Relaxed structures: amorphous Fe63Ni23Hf14

A learned potential made each cell by melting and quenching, and DFT then relaxed it at 0 K.

A cell of the glass, with its volume free (63 Fe, 14 Hf and 23 Ni atoms), relaxed in r2SCAN:
100
Lattice="10.9001 0 0 0 10.9001 0 0 0 10.9001" pbc="T T T"
Ni 2.714 0.227 0.089
Fe 6.136 3.399 0.294
Ni 7.398 5.739 0.316
Ni 4.096 2.134 0.499
Fe 1.586 2.27 0.546
Fe 10.075 1.745 0.814
Fe 8.512 3.584 0.756
Fe 0.605 6.438 0.789
Ni 6.625 8.218 0.829
Ni 4.281 8.171 0.923
Fe 10.849 4.037 1.06
Fe 2.452 4.419 1.202
Hf 4.944 5.662 1.242
Hf 8.62 10.437 1.212
Fe 9.063 7.648 1.36
Fe 0.366 9.107 1.513
Fe 7.084 1.809 1.918
Ni 0.694 0.453 2.039
Fe 2.807 9.762 2.009
Hf 5.311 10.576 2.026
Fe 2.538 6.962 2.153
Fe 9.26 5.454 2.349
Fe 3.065 1.339 2.57
Ni 4.712 3.169 2.552
Fe 6.909 4.089 2.664
Fe 6.993 6.566 2.654
Ni 1.284 2.866 2.969
Fe 7.248 8.93 2.995
Hf 9.485 2.418 3.105
Fe 0.719 5.157 3.088
Ni 0.146 7.446 3.113
Fe 4.443 8.208 3.365
Fe 3.109 4.595 3.47
Fe 9.94 9.889 3.486
Ni 7.651 0.29 3.7
Fe 8.883 7.461 3.922
Fe 1.768 9.096 3.878
Fe 5.012 5.931 4.036
Fe 5.475 1.437 4.064
Fe 2.158 6.723 4.506
Hf 1.04 0.812 4.631
Fe 3.59 10.724 4.584
Fe 3.282 2.564 4.915
Hf 7.917 5.119 4.919
Fe 6.483 7.527 4.919
Fe 5.731 9.856 4.864
Fe 5.473 3.771 5.01
Ni 10.458 5.91 5.049
Fe 7.549 2.388 5.058
Fe 1.27 4.154 5.325
Fe 8.151 9.32 5.279
Fe 9.912 3.192 5.402
Fe 9.483 0.511 5.472
Hf 10.759 8.544 5.696
Fe 3.471 5.141 5.823
Fe 3.987 7.879 5.783
Ni 7.153 0.271 6.204
Ni 2.237 9.576 6.342
Fe 8.405 7.254 6.441
Fe 5.227 1.645 6.499
Fe 5.673 5.867 6.658
Fe 2.714 1.202 6.844
Fe 1.621 6.603 6.795
Fe 0.478 2.396 7.06
Fe 7.027 3.862 7.07
Ni 4.435 10.295 7.107
Fe 0.342 0.099 7.261
Ni 4.474 3.653 7.412
Hf 10.181 4.832 7.502
Hf 6.209 8.447 7.475
Hf 8.751 1.889 7.648
Fe 2.087 4.117 7.654
Hf 8.981 9.717 7.96
Fe 3.631 5.967 8.221
Ni 9.877 7.246 8.23
Ni 3.334 8.266 8.15
Fe 0.8 8.804 8.216
Fe 7.656 5.953 8.281
Fe 6.507 0.334 8.367
Ni 2.447 10.484 8.636
Fe 4.139 1.369 8.908
Fe 6.162 2.577 8.921
Fe 1.853 2.016 9.057
Fe 1.079 6.573 9.088
Fe 5.72 4.942 9.258
Fe 8.08 3.902 9.381
Fe 10.378 2.899 9.628
Ni 5.362 7.223 9.746
Fe 3.679 3.741 9.785
Fe 7.961 7.664 9.835
Fe 1.256 4.44 9.935
Hf 4.784 9.795 9.878
Hf 0.148 0.07 10.012
Ni 7.399 9.882 9.984
Ni 8.318 1.402 10.101
Fe 9.717 5.618 10.25
Fe 10.311 8.338 10.298
Ni 3.067 6.165 10.536
Hf 2.104 8.535 10.546
Ni 6.088 0.923 10.764

A cell of the glass, with its volume free (63 Fe, 14 Hf and 23 Ni atoms), relaxed in r2SCAN:
100
Lattice="10.8968 0 0 0 10.8968 0 0 0 10.8968" pbc="T T T"
Hf 5.632 0.43 0.013
Ni 1.652 7.131 0.325
Fe 4.163 7.129 0.283
Hf 9.641 7.311 0.26
Fe 4.904 2.871 0.425
Ni 8.138 0.842 0.562
Fe 7.468 3.286 0.73
Fe 2.867 1.318 0.817
Fe 0.974 9.335 0.969
Fe 3.462 9.61 1.011
Fe 0.545 0.695 1.194
Fe 0.934 3.117 1.208
Ni 9.642 4.337 1.258
Hf 3.218 4.886 1.342
Fe 5.701 8.903 1.309
Fe 7.602 5.694 1.558
Fe 9.372 9.904 1.714
Fe 0.643 5.631 1.993
Fe 7.962 7.999 2.177
Fe 5.796 4.319 2.326
Ni 7.071 10.449 2.281
Fe 6.635 1.895 2.395
Fe 5.478 6.783 2.374
Fe 4.504 0.751 2.528
Ni 10.857 7.873 2.525
Hf 9.458 1.809 2.594
Fe 3.91 2.99 2.897
Hf 2.698 7.556 2.856
Fe 9.354 5.972 3.122
Ni 2.391 10.269 3.078
Fe 7.952 3.885 3.264
Fe 4.728 9.468 3.42
Hf 1.649 1.917 3.527
Ni 10.709 3.879 3.451
Fe 0.057 10.421 3.451
Ni 2.107 4.737 3.699
Fe 4.448 5.248 4.093
Fe 7.169 6.327 4.138
Fe 6.92 8.747 4.16
Ni 8.637 10.685 4.154
Fe 9.385 8.126 4.336
Fe 6.283 0.349 4.418
Fe 5.593 2.71 4.357
Fe 0.239 6.201 4.607
Ni 0.998 8.558 4.692
Fe 4.84 7.508 4.828
Fe 3.87 0.788 4.917
Fe 7.863 2.02 4.978
Fe 3.205 9.216 5.222
Fe 10.362 1.515 5.413
Fe 1.463 0.065 5.471
Ni 6.533 4.5 5.489
Fe 3.56 3.483 5.551
Fe 1.118 3.728 5.597
Hf 9.313 4.038 5.604
Hf 2.537 6.434 5.792
Fe 10.099 9.937 5.806
Ni 5.673 9.725 6.054
Fe 8.81 6.347 6.308
Fe 8.088 8.594 6.331
Fe 6.353 6.991 6.588
Fe 7.915 0.111 6.663
Fe 10.696 7.802 6.706
Fe 2.194 1.871 6.934
Hf 5.78 1.991 6.892
Fe 4.614 5.327 6.987
Ni 0.444 5.44 7.127
Ni 1.657 9.178 7.114
Fe 3.513 10.785 7.106
Fe 4.301 8.38 7.388
Ni 8.63 2.289 7.515
Fe 0.215 2.996 7.771
Fe 2.474 4.244 7.783
Fe 6.945 4.638 7.823
Hf 10.675 0.301 7.918
Fe 9.326 4.544 8.224
Fe 6.767 8.979 8.382
Ni 5.425 10.842 8.385
Ni 9.18 9.069 8.454
Fe 7.876 6.866 8.596
Fe 10.259 6.719 8.733
Hf 2.274 7.207 8.688
Fe 4.847 3.762 8.874
Fe 5.32 6.664 8.869
Ni 8.025 0.351 9.042
Fe 3.813 1.637 9.034
Fe 6.85 2.541 9.369
Ni 0.419 8.728 9.426
Hf 2.441 10.321 9.568
Fe 3.468 5.362 9.709
Ni 1.073 1.654 9.795
Fe 4.837 8.896 9.838
Hf 9.572 2.415 10.115
Hf 0.62 4.828 10.072
Ni 2.693 3.265 10.241
Ni 8.342 5.091 10.208
Fe 10.069 10.472 10.395
Fe 5.869 5.048 10.749
Fe 7.738 9.42 10.705
Ni 6.793 7.266 10.774

A cell of the glass, with its volume free (63 Fe, 14 Hf and 23 Ni atoms), relaxed in r2SCAN:
100
Lattice="10.892 0 0 0 10.892 0 0 0 10.892" pbc="T T T"
Ni 5.188 5.547 0.137
Ni 1.923 1.833 0.27
Ni 10.088 10.137 0.275
Fe 3.682 3.369 0.358
Hf 10.213 2.07 0.453
Ni 8.154 0.454 0.599
Ni 5.954 10.398 0.774
Hf 4.966 8.18 0.986
Fe 8.88 4.548 1.094
Ni 0.1 5.581 1.095
Hf 2.79 5.994 1.123
Ni 5.62 1.814 1.237
Hf 8.129 8.754 1.387
Ni 3.203 10.145 1.39
Fe 6.443 4.016 1.461
Fe 7.214 6.319 1.545
Hf 0.515 8.311 1.514
Fe 1.09 0.522 2.12
Fe 8.321 2.314 2.426
Hf 1.584 3.466 2.415
Fe 3.447 1.614 2.521
Fe 4.318 3.998 2.539
Fe 9.649 10.835 2.543
Ni 5.111 6.186 2.612
Ni 9.393 6.721 2.69
Fe 7.285 0.073 2.772
Fe 3.144 7.961 3.017
Fe 4.832 10.692 2.993
Fe 9.993 4.285 3.112
Fe 6.077 8.731 3.336
Ni 7.674 4.628 3.443
Fe 0.799 6.076 3.404
Fe 10.485 1.97 3.533
Fe 2.422 10.155 3.704
Hf 6.111 2.299 3.963
Fe 2.978 5.559 3.987
Fe 7.176 6.82 3.969
Ni 0.456 8.267 4.059
Fe 1.808 1.494 4.42
Hf 8.803 9.039 4.533
Fe 0.119 10.595 4.533
Fe 3.386 3.267 4.643
Fe 5.416 4.773 4.587
Fe 4.769 7.058 4.803
Fe 8.653 0.805 4.868
Fe 0.682 3.845 4.974
Fe 4.278 9.386 5.017
Fe 6.391 10.636 4.952
Fe 8.86 3.164 5.06
Fe 4.097 0.948 5.293
Hf 9.335 6.025 5.38
Fe 2.475 7.752 5.361
Fe 6.541 8.416 5.791
Fe 1.055 5.931 5.963
Ni 0.045 1.75 6.112
Fe 6.556 6.061 6.298
Fe 0.16 8.297 6.369
Fe 4.916 3.189 6.533
Hf 2.091 10.34 6.485
Fe 6.508 1.466 6.632
Fe 2.23 2.549 6.708
Ni 7.293 3.853 6.712
Hf 3.585 5.362 6.747
Fe 10.116 10.546 6.886
Fe 10.05 4.074 7.045
Ni 4.341 7.992 7.114
Fe 7.757 10.25 7.071
Ni 8.77 1.724 7.165
Fe 5.237 10.214 7.156
Fe 8.875 8.132 7.349
Ni 4.151 1.267 7.873
Fe 2.064 7.416 7.888
Fe 10.559 6.488 7.977
Fe 8.24 5.784 8.12
Fe 6.594 7.939 8.071
Fe 1.309 4.71 8.157
Fe 5.756 5.706 8.525
Fe 0.09 2.514 8.565
Fe 1.61 0.742 8.777
Fe 8.431 3.261 8.83
Fe 3.115 9.662 8.779
Fe 2.779 2.856 9.034
Hf 0.206 9.082 9.021
Ni 9.521 0.592 9.184
Hf 6.804 0.693 9.293
Hf 5.486 3.326 9.256
Fe 4.185 7.28 9.44
Ni 3.323 5.153 9.457
Fe 8.256 9.308 9.516
Fe 5.379 9.427 9.473
Ni 10.101 4.722 9.693
Fe 1.063 6.578 10.004
Fe 7.471 5.078 10.226
Fe 3.993 0.675 10.343
Fe 9.364 7.013 10.278
Ni 6.836 7.345 10.27
Fe 1.31 4.071 10.554
Fe 2.527 8.41 10.665
Ni 1.466 10.476 10.772
Ni 7.621 2.647 10.874

A cell of the glass, with its volume free (63 Fe, 14 Hf and 23 Ni atoms), relaxed in r2SCAN:
100
Lattice="10.9018 0 0 0 10.9018 0 0 0 10.9018" pbc="T T T"
Fe 6.416 3.518 -0.001
Hf 10.613 7.793 0.032
Fe 9.064 3.007 0.06
Hf 3.689 3.85 0.084
Fe 7.877 7.074 0.08
Fe 10.099 5.161 0.159
Fe 3.853 6.953 0.713
Ni 5.86 8.526 0.71
Ni 4.908 1.672 0.863
Fe 2.498 1.392 0.989
Hf 9.203 0.511 1.327
Fe 1.215 3.714 1.286
Fe 7.729 4.866 1.28
Ni 6.51 10.777 1.365
Fe 0.928 10.248 1.487
Ni 1.918 7.862 1.565
Hf 3.841 9.912 1.601
Fe 8.151 8.911 1.66
Fe 7.205 2.378 2.016
Fe 0.411 5.969 2.077
Fe 5.461 4.072 2.235
Fe 8.939 6.644 2.226
Ni 0.438 1.727 2.335
Hf 6.21 6.903 2.56
Fe 10.527 8.453 2.626
Hf 9.771 3.769 2.669
Hf 3.116 5.409 2.784
Fe 3.06 2.83 2.947
Fe 5.061 1.111 3.181
Ni 5.873 9.479 3.29
Ni 7.705 0.288 3.417
Fe 2.293 0.65 3.393
Fe 3.825 7.883 3.556
Fe 1.851 9.331 3.576
Fe 7.45 4.761 3.739
Fe 10.685 10.692 3.662
Fe 1.369 7.105 3.923
Fe 9.506 1.712 4.34
Ni 0.975 4.707 4.314
Ni 9.939 6.41 4.27
Hf 8.235 8.764 4.268
Fe 7.295 2.537 4.515
Fe 5.121 3.403 4.502
Fe 5.205 5.786 4.727
Fe 3.873 10.094 4.746
Fe 0.978 2.323 4.777
Fe 10.878 8.719 5.119
Fe 3.608 1.544 5.229
Ni 2.98 6.244 5.436
Fe 7.414 6.551 5.39
Fe 5.416 8.157 5.453
Hf 6.277 0.157 5.551
Fe 2.934 3.854 5.576
Hf 9.499 4.251 5.695
Fe 9.414 10.68 5.731
Fe 1.404 10.783 5.8
Fe 2.392 8.468 5.871
Fe 0.575 6.382 6.159
Fe 6.819 4.434 6.335
Fe 9.332 7.478 6.52
Ni 8.15 1.946 6.655
Ni 0.866 3.955 6.819
Fe 10.493 1.746 6.885
Fe 5.438 2.65 6.855
Ni 4.541 5.185 6.896
Ni 7.482 9.011 6.897
Fe 2.057 1.813 7.138
Ni 3.878 7.522 7.421
Fe 4.243 0.763 7.486
Ni 8.431 5.648 7.576
Fe 5.285 9.487 7.708
Ni 2.168 5.755 7.757
Hf 0.381 8.721 7.828
Fe 9.082 10.362 7.934
Fe 2.829 9.861 8.034
Fe 6.741 0.6 8.144
Fe 3.365 3.521 8.181
Hf 6.381 6.998 8.158
Ni 9.625 3.669 8.266
Fe 0.732 0.391 8.576
Fe 7.443 2.96 8.649
Fe 10.72 5.947 8.554
Fe 5.682 4.482 8.839
Ni 8.933 7.84 8.854
Fe 9.249 1.355 9.227
Fe 5.162 2.175 9.315
Fe 3.894 5.949 9.28
Hf 0.879 3.352 9.398
Fe 2.142 7.59 9.386
Fe 2.851 1.331 9.51
Fe 8.062 5.093 9.744
Fe 4.419 8.428 9.751
Hf 7.467 9.647 9.938
Fe 4.869 10.772 9.932
Ni 10.192 10.086 10.117
Fe 1.998 9.892 10.279
Ni 7.157 1.319 10.55
Ni 0.374 1.245 10.81
Fe 1.706 5.734 10.818
Ni 5.808 5.918 10.861
